Relaxed structures from a DFT study of an adatom of K on free-standing monolayer h-BN

They can include metastable forms and reference structures, such as a clean host or a free molecule. Learned potentials proposed many of the starting structures, and made any amorphous part.

A slab (B81KN81, charge +1), relaxed in r2SCAN+rVV10:
163
Lattice="22.4948 0 0 -11.2474 19.4811 0 0 0 16" pbc="T T F"
B 5.008 0.004 6.648
B 7.503 0.002 6.613
B 9.999 0.001 6.596
B 12.496 0.001 6.596
B 14.992 0.002 6.613
B 17.488 0.004 6.647
N 5.001 1.444 6.642
N 7.5 1.443 6.611
N 9.998 1.443 6.595
N 12.497 1.443 6.595
N 14.996 1.443 6.611
N 17.495 1.444 6.641
B 3.757 2.17 6.648
B 6.254 2.167 6.619
B 8.751 2.166 6.599
B 11.248 2.166 6.592
B 13.744 2.166 6.599
B 16.241 2.167 6.619
B 18.738 2.17 6.647
N -1.25 3.607 6.642
N 1.251 3.607 6.643
N 3.751 3.607 6.63
N 6.25 3.608 6.611
N 8.749 3.608 6.596
N 11.248 3.608 6.59
N 13.746 3.608 6.596
N 16.245 3.608 6.611
N 18.745 3.607 6.63
B -2.503 4.333 6.626
B 0 4.333 6.63
B 2.503 4.333 6.626
B 5.003 4.332 6.613
B 7.501 4.33 6.599
B 9.999 4.329 6.591
B 12.496 4.329 6.59
B 14.994 4.33 6.599
B 17.492 4.332 6.613
N -2.5 5.771 6.611
N 0 5.771 6.614
N 2.5 5.771 6.611
N 5 5.772 6.603
N 7.499 5.772 6.595
N 9.998 5.772 6.591
N 12.497 5.772 6.59
N 14.996 5.772 6.595
N 17.495 5.772 6.603
B -3.751 6.495 6.602
B -1.25 6.495 6.605
B 1.251 6.495 6.605
B 3.752 6.495 6.602
B 6.251 6.494 6.596
B 8.749 6.493 6.592
B 11.248 6.492 6.59
B 13.746 6.493 6.592
B 16.244 6.494 6.596
N -3.749 7.936 6.596
N -1.25 7.936 6.596
N 1.25 7.936 6.596
N 3.75 7.936 6.596
N 6.249 7.936 6.595
N 8.749 7.936 6.595
N 11.248 7.936 6.596
N 13.747 7.936 6.595
N 16.246 7.936 6.595
B -4.999 8.657 6.594
B -2.5 8.658 6.593
B 0 8.658 6.593
B 2.5 8.658 6.593
B 5 8.657 6.594
B 7.499 8.656 6.596
B 9.998 8.655 6.599
B 12.497 8.655 6.599
B 14.996 8.656 6.596
N -4.999 10.101 6.596
N -2.5 10.101 6.591
N 0 10.101 6.589
N 2.5 10.101 6.591
N 5 10.101 6.596
N 7.499 10.1 6.603
N 9.998 10.1 6.611
N 12.497 10.1 6.611
N 14.996 10.1 6.603
B -6.248 10.82 6.602
B -3.749 10.822 6.593
B -1.249 10.822 6.589
B 1.25 10.822 6.589
B 3.749 10.822 6.593
B 6.249 10.82 6.602
B 8.748 10.817 6.613
B 11.248 10.816 6.619
B 13.747 10.817 6.613
N -6.249 12.265 6.612
N -3.75 12.266 6.597
N -1.25 12.266 6.589
N 1.25 12.266 6.589
N 3.75 12.266 6.597
N 6.25 12.265 6.611
N 8.749 12.264 6.63
N 11.248 12.264 6.642
N 13.747 12.264 6.63
B -7.496 12.982 6.627
B -4.997 12.985 6.606
B -2.499 12.987 6.593
B 0 12.987 6.589
B 2.499 12.987 6.593
B 4.998 12.985 6.606
B 7.497 12.982 6.626
B 9.997 12.978 6.647
B 12.498 12.978 6.647
N -7.499 14.43 6.643
N -5 14.431 6.615
N -2.5 14.431 6.597
N 0 14.431 6.591
N 2.5 14.431 6.597
N 5 14.431 6.615
N 7.499 14.43 6.643
B -6.245 15.149 6.631
B 6.245 15.149 6.631
B -3.747 15.151 6.607
B -1.249 15.152 6.594
B 1.249 15.152 6.593
B 3.747 15.151 6.606
N -6.248 16.596 6.643
N -3.749 16.596 6.612
N -1.25 16.595 6.596
N 1.25 16.595 6.596
N 3.75 16.596 6.612
N 6.249 16.595 6.643
B -4.993 17.317 6.627
B -2.497 17.317 6.603
B 0 17.317 6.594
B 2.497 17.317 6.602
B 4.994 17.317 6.627
N -4.998 18.76 6.631
N -2.499 18.76 6.604
N 0 18.76 6.595
N 2.499 18.76 6.604
N 4.998 18.76 6.63
B 0 0.011 6.688
B 2.513 0.007 6.693
B 19.983 0.007 6.692
N 0 1.443 6.684
N 2.501 1.443 6.678
N 19.994 1.443 6.678
B -1.255 2.172 6.663
B 1.255 2.172 6.663
N 9.998 14.429 6.678
N 12.497 14.429 6.678
B -8.743 15.143 6.663
B 8.744 15.143 6.663
B 11.248 15.137 6.692
N -8.747 16.594 6.683
N 8.748 16.594 6.683
N 11.248 16.596 6.745
B -9.987 17.31 6.688
B -7.488 17.317 6.663
B 7.489 17.317 6.663
B 9.988 17.31 6.687
N -9.998 18.759 6.745
N -7.497 18.76 6.678
N 7.498 18.76 6.678
N 9.999 18.759 6.745
K 11.243 18.041 9.411

A slab (B81KN81, charge +1), relaxed in r2SCAN+rVV10:
163
Lattice="22.4948 0 0 -11.2474 19.4811 0 0 0 16" pbc="T T F"
N 7.492 1.439 6.634
N 9.991 1.439 6.61
N 12.49 1.439 6.604
N 14.989 1.439 6.613
N 17.488 1.439 6.638
B 6.25 2.164 6.65
B 8.745 2.162 6.619
B 11.242 2.161 6.605
B 13.738 2.161 6.606
B 16.235 2.162 6.622
N 6.243 3.604 6.646
N 8.742 3.604 6.618
N 11.241 3.604 6.604
N 13.739 3.604 6.605
N 16.238 3.604 6.62
N 18.737 3.604 6.648
B 7.497 4.328 6.626
B 9.993 4.326 6.607
B 12.49 4.326 6.601
B 14.987 4.326 6.608
B 17.483 4.328 6.627
N -2.508 5.768 6.635
N -0.008 5.767 6.645
N 2.493 5.767 6.645
N 4.993 5.768 6.635
N 7.492 5.768 6.618
N 9.991 5.768 6.605
N 12.49 5.768 6.6
N 14.989 5.768 6.605
N 17.488 5.768 6.619
B -1.261 6.493 6.63
B 1.243 6.493 6.634
B 3.746 6.493 6.631
B 6.246 6.492 6.62
B 8.744 6.49 6.608
B 11.241 6.49 6.6
B 13.739 6.49 6.6
B 16.236 6.49 6.607
B 18.734 6.492 6.619
N -3.757 7.932 6.61
N -1.258 7.932 6.616
N 1.243 7.931 6.618
N 3.743 7.932 6.617
N 6.242 7.932 6.611
N 8.742 7.932 6.604
N 11.241 7.932 6.6
N 13.739 7.932 6.6
N 16.238 7.932 6.603
B -2.509 8.655 6.607
B -0.008 8.656 6.61
B 2.493 8.655 6.611
B 4.994 8.655 6.609
B 7.493 8.654 6.605
B 9.992 8.653 6.602
B 12.49 8.652 6.6
B 14.988 8.653 6.601
B 17.487 8.654 6.603
N -5.007 10.096 6.601
N -2.507 10.096 6.6
N -0.007 10.096 6.601
N 2.493 10.096 6.602
N 4.992 10.096 6.603
N 7.492 10.096 6.604
N 9.991 10.096 6.605
N 12.49 10.096 6.605
N 14.989 10.096 6.603
B -3.757 10.818 6.599
B -1.257 10.819 6.597
B 1.243 10.819 6.597
B 3.743 10.819 6.6
B 6.242 10.818 6.603
B 8.741 10.816 6.606
B 11.24 10.815 6.609
B 13.74 10.815 6.607
B 16.239 10.816 6.603
N -6.256 12.261 6.609
N -3.757 12.261 6.6
N -1.257 12.261 6.594
N 1.243 12.261 6.594
N 3.742 12.261 6.598
N 6.242 12.261 6.605
N 8.741 12.261 6.613
N 11.24 12.26 6.62
N 13.74 12.26 6.618
B -5.006 12.98 6.606
B -2.507 12.982 6.597
B -0.007 12.983 6.593
B 2.492 12.983 6.594
B 4.992 12.982 6.601
B 7.491 12.98 6.612
B 9.99 12.978 6.622
B 12.49 12.976 6.627
B 14.99 12.978 6.619
N -7.506 14.425 6.634
N -5.007 14.425 6.615
N -2.507 14.426 6.6
N -0.007 14.426 6.594
N 2.493 14.426 6.596
N 4.992 14.426 6.605
N 7.492 14.425 6.621
N 9.991 14.425 6.638
N 12.49 14.424 6.647
B -6.254 15.142 6.629
B -3.755 15.146 6.609
B -1.256 15.147 6.597
B 1.243 15.147 6.594
B 3.741 15.147 6.601
B 6.24 15.146 6.615
B 8.739 15.142 6.635
N -6.256 16.59 6.644
N -3.757 16.591 6.617
N -1.257 16.591 6.601
N 1.243 16.591 6.597
N 3.743 16.591 6.605
N 6.242 16.591 6.623
N 8.742 16.59 6.649
B -5.002 17.31 6.632
B -2.504 17.312 6.61
B -0.006 17.312 6.599
B 2.492 17.312 6.601
B 4.99 17.312 6.615
B 7.487 17.31 6.638
N -5.006 18.756 6.644
N -2.507 18.756 6.616
N -0.007 18.756 6.603
N 2.492 18.756 6.605
N 4.992 18.756 6.621
N 7.491 18.756 6.649
B -3.751 19.478 6.63
B -1.254 19.478 6.608
B 1.243 19.477 6.602
B 3.74 19.478 6.612
B 6.236 19.478 6.635
N -0.006 1.438 6.742
N 2.491 1.438 6.741
N 4.993 1.439 6.678
N 19.987 1.439 6.681
B 1.243 2.172 6.685
B 3.755 2.167 6.691
B 18.73 2.164 6.653
B 21.225 2.167 6.693
N -1.258 3.603 6.679
N 1.243 3.604 6.682
N 3.743 3.603 6.678
B -0.012 4.333 6.664
B 2.498 4.333 6.663
B 4.999 4.33 6.65
B 19.98 4.33 6.651
B 11.239 15.138 6.653
B 13.741 15.138 6.651
N -8.755 16.589 6.678
N 11.241 16.589 6.68
B -7.501 17.303 6.663
B 9.986 17.303 6.667
B 12.49 17.297 6.692
N -10.005 18.756 6.742
N -7.505 18.755 6.681
N 9.99 18.755 6.685
B -8.745 19.471 6.684
B -6.246 19.477 6.663
B 8.731 19.477 6.667
B 11.23 19.471 6.686
K 1.241 0.715 9.407

A slab (B81KN81, net moment 1 μB), relaxed in r2SCAN+rVV10:
163
Lattice="22.4948 0 0 -11.2474 19.4811 0 0 0 16" pbc="T T F"
B 0 0.004 6.379
B 2.504 0.002 6.395
B 5.001 0 6.402
B 7.499 0 6.41
B 9.998 0 6.414
B 12.497 0 6.414
B 14.996 0 6.41
B 17.495 0 6.403
B 19.992 0.002 6.396
N 0 1.443 6.382
N 2.5 1.443 6.394
N 4.999 1.443 6.405
N 7.499 1.443 6.411
N 9.998 1.443 6.414
N 12.497 1.443 6.415
N 14.997 1.443 6.412
N 17.496 1.443 6.406
N 19.995 1.443 6.395
B -1.251 2.166 6.392
B 1.251 2.166 6.392
B 3.751 2.165 6.402
B 6.25 2.165 6.41
B 8.749 2.164 6.414
B 11.248 2.164 6.415
B 13.747 2.164 6.414
B 16.246 2.165 6.41
B 18.745 2.165 6.403
N -1.25 3.607 6.398
N 1.25 3.607 6.398
N 3.75 3.607 6.405
N 6.249 3.607 6.411
N 8.748 3.607 6.414
N 11.248 3.607 6.416
N 13.747 3.607 6.415
N 16.246 3.607 6.412
N 18.746 3.607 6.406
B -2.5 4.329 6.405
B 0 4.329 6.401
B 2.5 4.329 6.405
B 5 4.329 6.41
B 7.499 4.329 6.414
B 9.998 4.329 6.415
B 12.497 4.329 6.416
B 14.997 4.329 6.414
B 17.496 4.329 6.41
N -2.499 5.772 6.409
N 0 5.771 6.406
N 2.5 5.772 6.408
N 4.999 5.772 6.411
N 7.499 5.772 6.414
N 9.998 5.772 6.415
N 12.497 5.772 6.415
N 14.997 5.772 6.414
N 17.496 5.772 6.412
B -3.749 6.493 6.411
B -1.249 6.493 6.409
B 1.25 6.493 6.409
B 3.75 6.493 6.411
B 6.249 6.493 6.413
B 8.748 6.493 6.414
B 11.248 6.493 6.415
B 13.747 6.493 6.415
B 16.246 6.493 6.413
N -3.749 7.936 6.412
N -1.249 7.936 6.411
N 1.25 7.936 6.411
N 3.75 7.936 6.412
N 6.249 7.936 6.413
N 8.748 7.936 6.413
N 11.248 7.936 6.413
N 13.747 7.936 6.413
N 16.247 7.936 6.413
B -4.999 8.658 6.413
B -2.499 8.658 6.412
B 0 8.658 6.412
B 2.5 8.658 6.412
B 4.999 8.658 6.413
B 7.499 8.658 6.412
B 9.998 8.658 6.412
B 12.497 8.658 6.412
B 14.997 8.658 6.412
N -4.999 10.101 6.411
N -2.499 10.101 6.412
N 0 10.101 6.413
N 2.5 10.101 6.412
N 4.999 10.101 6.412
N 7.499 10.101 6.41
N 9.998 10.101 6.409
N 12.497 10.101 6.409
N 14.997 10.101 6.41
B -6.248 10.822 6.41
B -3.749 10.822 6.412
B -1.249 10.822 6.413
B 1.25 10.822 6.413
B 3.75 10.822 6.412
B 6.249 10.822 6.41
B 8.748 10.822 6.408
B 11.248 10.822 6.407
B 13.747 10.822 6.408
N -6.248 12.265 6.406
N -3.749 12.266 6.41
N -1.249 12.266 6.412
N 1.25 12.266 6.413
N 3.75 12.266 6.411
N 6.249 12.265 6.407
N 8.748 12.265 6.403
N 11.248 12.265 6.402
N 13.747 12.265 6.403
B -7.498 12.986 6.402
B -4.999 12.987 6.408
B -2.499 12.987 6.411
B 0 12.987 6.413
B 2.5 12.987 6.412
B 4.999 12.987 6.408
B 7.499 12.986 6.403
B 9.998 12.985 6.4
B 12.498 12.985 6.4
N -7.498 14.43 6.396
N -4.999 14.43 6.405
N -2.499 14.43 6.411
N 0 14.43 6.413
N 2.5 14.43 6.411
N 4.999 14.43 6.406
N 7.499 14.43 6.397
N 9.998 14.43 6.392
N 12.497 14.43 6.392
B -8.747 15.15 6.39
B 8.748 15.15 6.391
B 11.248 15.147 6.393
B -6.248 15.151 6.4
B -3.749 15.152 6.408
B -1.249 15.152 6.412
B 1.25 15.152 6.412
B 3.749 15.152 6.409
B 6.249 15.151 6.4
N -8.747 16.594 6.38
N -6.248 16.595 6.397
N -3.749 16.595 6.407
N -1.249 16.595 6.412
N 1.25 16.595 6.412
N 3.75 16.595 6.408
N 6.249 16.595 6.398
N 8.748 16.594 6.381
N 11.248 16.595 6.394
B -9.994 17.314 6.378
B -7.496 17.316 6.391
B -4.998 17.316 6.404
B -2.499 17.316 6.411
B 0 17.316 6.413
B 2.5 17.316 6.411
B 4.999 17.316 6.405
B 7.497 17.317 6.392
B 9.995 17.314 6.378
N -9.998 18.759 6.396
N -7.498 18.759 6.393
N -4.998 18.759 6.404
N -2.499 18.759 6.411
N 0 18.759 6.414
N 2.5 18.759 6.412
N 4.999 18.759 6.406
N 7.498 18.759 6.395
N 9.999 18.759 6.395
K 11.271 18.059 9.622

A slab (B81KN81, charge +1), relaxed in HSE06:
163
Lattice="22.4557 0 0 -11.2278 19.4472 0 0 0 16" pbc="T T F"
N 16.217 7.923 6.549
B -4.992 8.643 6.543
B -2.497 8.644 6.546
B 14.969 8.642 6.546
N -4.991 10.083 6.534
N -2.496 10.083 6.529
N 0 10.083 6.532
N 2.495 10.083 6.542
N 14.97 10.083 6.546
B -6.238 10.802 6.541
B -3.744 10.803 6.528
B -1.248 10.804 6.524
B 1.248 10.804 6.531
B 3.743 10.804 6.544
N -3.744 12.244 6.528
N -1.248 12.244 6.52
N 1.248 12.244 6.526
N 3.743 12.244 6.543
B -4.99 12.962 6.544
B -2.495 12.964 6.525
B 0 12.965 6.522
B 2.495 12.965 6.535
N -2.496 14.406 6.534
N 0 14.405 6.528
N 2.495 14.405 6.543
B -1.247 15.125 6.535
B 1.248 15.126 6.538
N -1.248 16.567 6.548
B 7.49 0.001 6.603
B 9.982 0.001 6.572
B 12.475 0.001 6.57
B 14.968 0.001 6.594
B 17.46 0.001 6.638
N 7.486 1.441 6.613
N 9.981 1.441 6.579
N 12.475 1.441 6.574
N 14.97 1.441 6.597
N 17.465 1.441 6.64
B 6.246 2.164 6.637
B 8.737 2.163 6.592
B 11.229 2.162 6.573
B 13.722 2.162 6.581
B 16.214 2.163 6.612
N 6.239 3.602 6.629
N 8.734 3.602 6.589
N 11.228 3.602 6.571
N 13.723 3.602 6.576
N 16.217 3.602 6.602
N 18.712 3.602 6.643
B 4.998 4.327 6.635
B 7.491 4.325 6.599
B 9.983 4.323 6.574
B 12.475 4.323 6.567
B 14.968 4.323 6.58
B 17.46 4.325 6.609
B 19.953 4.327 6.643
N -2.496 5.762 6.608
N -0.001 5.761 6.621
N 2.496 5.761 6.621
N 4.991 5.762 6.608
N 7.486 5.762 6.586
N 9.981 5.762 6.568
N 12.475 5.762 6.56
N 14.97 5.762 6.567
N 17.464 5.762 6.585
B -1.251 6.486 6.595
B 1.247 6.486 6.601
B 3.746 6.486 6.599
B 6.242 6.485 6.586
B 8.736 6.484 6.57
B 11.229 6.483 6.559
B 13.722 6.483 6.557
B 16.215 6.484 6.565
B 18.709 6.485 6.58
N -3.744 7.922 6.554
N -1.248 7.922 6.562
N 1.247 7.921 6.569
N 3.743 7.922 6.572
N 6.239 7.923 6.57
N 8.733 7.923 6.564
N 11.228 7.923 6.556
N 13.723 7.923 6.551
B -0.001 8.645 6.552
B 2.496 8.645 6.559
B 4.992 8.644 6.563
B 7.487 8.643 6.563
B 9.981 8.642 6.56
B 12.475 8.642 6.553
N 4.991 10.083 6.553
N 7.486 10.083 6.562
N 9.981 10.083 6.566
N 12.475 10.083 6.56
B 6.239 10.803 6.559
B 8.733 10.802 6.569
B 11.228 10.801 6.57
B 13.723 10.801 6.559
N -6.238 12.244 6.551
N 6.238 12.244 6.565
N 8.733 12.244 6.584
N 11.228 12.243 6.591
N 13.723 12.243 6.577
B 4.99 12.964 6.558
B 7.485 12.962 6.583
B 9.98 12.96 6.6
B 12.475 12.959 6.599
B 14.971 12.96 6.574
N -7.486 14.404 6.602
N -4.991 14.405 6.562
N 4.991 14.405 6.57
N 7.486 14.405 6.604
N 9.981 14.404 6.63
N 12.475 14.404 6.634
B -6.236 15.12 6.592
B -3.742 15.124 6.553
B 3.742 15.125 6.561
B 6.237 15.124 6.595
B 8.731 15.12 6.63
B 13.724 15.116 6.637
N -6.239 16.566 6.619
N -3.744 16.567 6.572
N 1.248 16.567 6.55
N 3.743 16.567 6.575
N 6.239 16.567 6.614
B -4.987 17.284 6.602
B -2.493 17.286 6.564
B 0.001 17.287 6.552
B 2.494 17.287 6.566
B 4.988 17.286 6.599
B 7.482 17.284 6.643
N -4.991 18.728 6.624
N -2.496 18.728 6.58
N 0 18.728 6.564
N 2.495 18.728 6.576
N 4.99 18.728 6.612
B 4.999 0 6.659
B 19.951 0 6.69
N 4.991 1.441 6.677
N 19.96 1.441 6.702
B 1.247 2.172 6.711
B 3.755 2.168 6.7
B 18.705 2.165 6.66
B 21.196 2.168 6.715
N -1.249 3.602 6.685
N 1.248 3.602 6.691
N 3.744 3.601 6.676
B -0.005 4.329 6.661
B 2.5 4.329 6.658
B 11.227 15.116 6.651
N -8.733 16.565 6.68
N 8.734 16.566 6.657
N 11.228 16.565 6.695
B -7.481 17.278 6.658
B 9.976 17.278 6.686
B 12.476 17.272 6.71
N -7.485 18.727 6.689
N 7.485 18.728 6.662
N 9.98 18.727 6.715
B -8.723 19.441 6.71
B 11.218 19.441 6.723
N 0.001 1.44 6.777
N 2.494 1.44 6.768
N -9.98 18.728 6.775
K 1.264 0.728 9.48

A slab (B81KN81, net moment 1 μB), relaxed in HSE06:
163
Lattice="22.4557 0 0 -11.2278 19.4472 0 0 0 16" pbc="T T F"
N -0.013 1.425 5.714
N 2.482 1.425 5.705
N 4.977 1.425 5.694
N 7.472 1.425 5.689
N 9.967 1.425 5.691
N 12.462 1.425 5.698
N 14.957 1.425 5.708
N 17.452 1.425 5.716
N 19.947 1.425 5.719
B 1.234 2.145 5.708
B 3.73 2.145 5.699
B 6.225 2.145 5.692
B 8.72 2.145 5.69
B 11.215 2.145 5.694
B 13.71 2.145 5.703
B 16.205 2.145 5.712
B 18.7 2.145 5.717
B 21.194 2.145 5.716
N -1.261 3.586 5.713
N 1.234 3.586 5.707
N 3.729 3.586 5.699
N 6.224 3.586 5.693
N 8.719 3.586 5.692
N 11.215 3.586 5.696
N 13.71 3.586 5.702
N 16.205 3.586 5.71
N 18.7 3.586 5.714
B -0.014 4.306 5.709
B 2.482 4.306 5.703
B 4.977 4.306 5.697
B 7.472 4.306 5.694
B 9.967 4.306 5.695
B 12.462 4.306 5.7
B 14.957 4.306 5.706
B 17.452 4.306 5.711
B 19.947 4.306 5.712
N -2.508 5.746 5.709
N -0.013 5.746 5.706
N 2.482 5.746 5.702
N 4.977 5.746 5.699
N 7.472 5.746 5.697
N 9.967 5.746 5.698
N 12.462 5.746 5.701
N 14.957 5.746 5.705
N 17.452 5.746 5.708
B -1.261 6.467 5.706
B 1.234 6.467 5.704
B 3.729 6.467 5.701
B 6.224 6.467 5.699
B 8.72 6.467 5.699
B 11.215 6.467 5.701
B 13.71 6.467 5.704
B 16.205 6.467 5.706
B 18.7 6.467 5.707
N -3.756 7.907 5.705
N -1.261 7.907 5.704
N 1.234 7.907 5.703
N 3.729 7.907 5.703
N 6.224 7.907 5.703
N 8.719 7.907 5.704
N 11.215 7.907 5.705
N 13.71 7.907 5.706
N 16.205 7.907 5.706
B -2.508 8.627 5.703
B -0.013 8.627 5.703
B 2.482 8.627 5.703
B 4.977 8.627 5.704
B 7.472 8.627 5.706
B 9.967 8.627 5.707
B 12.462 8.627 5.707
B 14.957 8.627 5.706
B 17.452 8.627 5.704
N -5.003 10.068 5.703
N -2.508 10.068 5.701
N -0.013 10.068 5.701
N 2.482 10.068 5.704
N 4.977 10.068 5.708
N 7.472 10.068 5.711
N 9.967 10.068 5.712
N 12.462 10.068 5.71
N 14.957 10.068 5.707
B -3.756 10.788 5.701
B -1.261 10.788 5.7
B 1.234 10.788 5.702
B 3.729 10.788 5.707
B 6.224 10.788 5.712
B 8.719 10.788 5.714
B 11.215 10.788 5.714
B 13.71 10.788 5.71
B 16.205 10.788 5.704
N -6.251 12.229 5.703
N -3.756 12.229 5.698
N -1.261 12.229 5.698
N 1.234 12.229 5.702
N 3.729 12.229 5.709
N 6.224 12.229 5.716
N 8.719 12.229 5.719
N 11.215 12.229 5.717
N 13.71 12.229 5.711
B -5.003 12.949 5.7
B -2.508 12.949 5.697
B -0.013 12.949 5.699
B 2.482 12.949 5.706
B 4.977 12.949 5.714
B 7.472 12.949 5.72
B 9.967 12.949 5.72
B 12.462 12.949 5.715
B 14.957 12.949 5.707
N -7.499 14.389 5.706
N -5.003 14.389 5.697
N -2.508 14.389 5.694
N -0.013 14.39 5.698
N 2.482 14.39 5.706
N 4.977 14.39 5.716
N 7.472 14.39 5.723
N 9.967 14.389 5.723
N 12.462 14.389 5.716
B -6.251 15.11 5.7
B -3.756 15.11 5.694
B -1.261 15.11 5.695
B 1.234 15.11 5.701
B 3.729 15.11 5.711
B 6.224 15.11 5.721
B 8.719 15.11 5.724
B 11.214 15.11 5.72
B 13.71 15.109 5.71
N -8.746 16.55 5.709
N -6.251 16.55 5.697
N -3.756 16.55 5.691
N -1.261 16.55 5.693
N 1.234 16.55 5.7
N 3.729 16.55 5.712
N 6.224 16.55 5.721
N 8.719 16.55 5.725
N 11.215 16.55 5.72
B -7.499 17.27 5.702
B -5.003 17.271 5.693
B -2.508 17.271 5.691
B -0.013 17.271 5.695
B 2.482 17.271 5.705
B 4.977 17.271 5.717
B 7.472 17.271 5.724
B 9.967 17.27 5.723
B 12.462 17.27 5.714
N -9.994 18.711 5.712
N -7.499 18.711 5.7
N -5.004 18.711 5.691
N -2.508 18.711 5.689
N -0.013 18.711 5.694
N 2.482 18.711 5.704
N 4.977 18.711 5.716
N 7.472 18.711 5.723
N 9.967 18.711 5.721
B -8.746 19.431 5.705
B -6.251 19.431 5.695
B -3.756 19.431 5.689
B -1.261 19.431 5.691
B 1.234 19.431 5.699
B 3.729 19.431 5.709
B 6.224 19.431 5.719
B 8.719 19.431 5.722
B 11.214 19.431 5.716
K 2.188 1.134 10.311

A slab (B81KN81, charge +1), relaxed in HSE06:
163
Lattice="22.4557 0 0 -11.2278 19.4472 0 0 0 16" pbc="T T F"
B 7.496 0.004 6.634
B 9.989 0.004 6.597
B 12.481 0.004 6.569
B 14.974 0.004 6.56
B 17.466 0.004 6.579
B 19.957 0.003 6.624
N 7.492 1.444 6.646
N 9.986 1.444 6.604
N 12.481 1.444 6.574
N 14.976 1.444 6.567
N 17.471 1.444 6.59
N 19.966 1.444 6.649
B 8.743 2.166 6.624
B 11.235 2.165 6.588
B 13.727 2.165 6.569
B 16.22 2.166 6.577
B 18.711 2.167 6.616
N 8.74 3.605 6.625
N 11.234 3.605 6.589
N 13.729 3.605 6.572
N 16.223 3.605 6.581
N 18.718 3.605 6.619
B -2.497 4.33 6.636
B 7.497 4.328 6.639
B 9.989 4.326 6.602
B 12.481 4.326 6.577
B 14.974 4.326 6.573
B 17.466 4.327 6.595
N -2.49 5.765 6.625
N 7.492 5.765 6.628
N 9.987 5.765 6.596
N 12.481 5.765 6.574
N 14.976 5.765 6.571
N 17.47 5.765 6.591
B -3.741 6.488 6.601
B -1.245 6.489 6.631
B 1.253 6.489 6.65
B 6.248 6.488 6.632
B 8.741 6.487 6.604
B 11.235 6.486 6.579
B 13.728 6.486 6.568
B 16.221 6.487 6.576
N -3.737 7.926 6.593
N -1.242 7.925 6.616
N 1.253 7.925 6.63
N 3.749 7.925 6.629
N 6.244 7.926 6.613
N 8.739 7.926 6.591
N 11.234 7.926 6.572
N 13.729 7.926 6.565
N 16.223 7.926 6.573
B -4.986 8.646 6.579
B -2.491 8.647 6.598
B 0.005 8.648 6.614
B 2.502 8.648 6.618
B 4.998 8.647 6.61
B 7.493 8.646 6.592
B 9.987 8.645 6.575
B 12.481 8.645 6.564
B 14.975 8.645 6.565
N -4.985 10.086 6.576
N -2.49 10.086 6.59
N 0.006 10.086 6.599
N 2.501 10.086 6.599
N 4.997 10.086 6.59
N 7.492 10.086 6.577
N 9.987 10.086 6.566
N 12.481 10.086 6.562
N 14.976 10.086 6.565
B -6.232 10.805 6.571
B -3.737 10.806 6.581
B -1.242 10.807 6.589
B 1.253 10.807 6.591
B 3.749 10.807 6.585
B 6.244 10.806 6.574
B 8.739 10.805 6.566
B 11.234 10.804 6.562
B 13.729 10.804 6.564
N -6.232 12.247 6.577
N -3.737 12.247 6.581
N -1.242 12.247 6.582
N 1.253 12.247 6.577
N 3.749 12.247 6.569
N 6.244 12.247 6.561
N 8.739 12.247 6.56
N 11.234 12.246 6.566
N 13.729 12.246 6.572
B -7.479 12.963 6.581
B -4.984 12.965 6.582
B -2.489 12.967 6.581
B 0.006 12.968 6.575
B 2.501 12.968 6.567
B 4.996 12.967 6.558
B 7.491 12.965 6.557
B 9.986 12.963 6.565
B 12.481 12.961 6.576
N -7.48 14.407 6.6
N -4.985 14.408 6.594
N -2.49 14.408 6.584
N 0.006 14.408 6.571
N 2.501 14.408 6.558
N 4.997 14.408 6.551
N 7.492 14.408 6.557
N 9.987 14.407 6.577
N 12.481 14.407 6.598
B -8.726 15.119 6.613
B -6.23 15.123 6.606
B -3.736 15.127 6.593
B -1.241 15.128 6.578
B 1.253 15.128 6.562
B 3.748 15.128 6.551
B 6.243 15.127 6.553
B 8.737 15.123 6.571
B 11.233 15.119 6.599
N -6.233 16.569 6.631
N -3.738 16.57 6.607
N -1.242 16.57 6.583
N 1.253 16.569 6.562
N 3.749 16.57 6.55
N 6.245 16.57 6.557
N 8.74 16.569 6.587
N 11.234 16.568 6.635
B -4.981 17.287 6.626
B -2.487 17.289 6.599
B 0.007 17.29 6.573
B 2.5 17.29 6.555
B 4.994 17.289 6.554
B 7.488 17.287 6.575
B 9.982 17.281 6.617
N -4.984 18.731 6.648
N -2.489 18.731 6.611
N 0.006 18.73 6.579
N 2.501 18.73 6.559
N 4.996 18.731 6.562
N 7.491 18.731 6.592
N 9.986 18.729 6.648
B 5.005 0.003 6.672
N 0.006 1.442 6.741
N 4.997 1.444 6.698
B -1.254 2.17 6.68
B 1.253 2.175 6.698
B 3.761 2.171 6.713
B 6.252 2.167 6.669
N -1.243 3.604 6.674
N 1.253 3.604 6.7
N 3.75 3.604 6.705
N 6.245 3.605 6.668
B 0.001 4.332 6.672
B 2.506 4.332 6.687
B 5.004 4.33 6.675
N 0.005 5.764 6.656
N 2.502 5.764 6.668
N 4.997 5.765 6.657
B 3.752 6.489 6.651
N -8.727 16.568 6.652
B -9.975 17.275 6.665
B -7.475 17.281 6.65
N -9.975 18.73 6.733
N -7.479 18.729 6.684
B -8.717 19.444 6.689
B 11.224 19.444 6.672
N 2.5 1.442 6.76
K 1.251 0.696 9.45
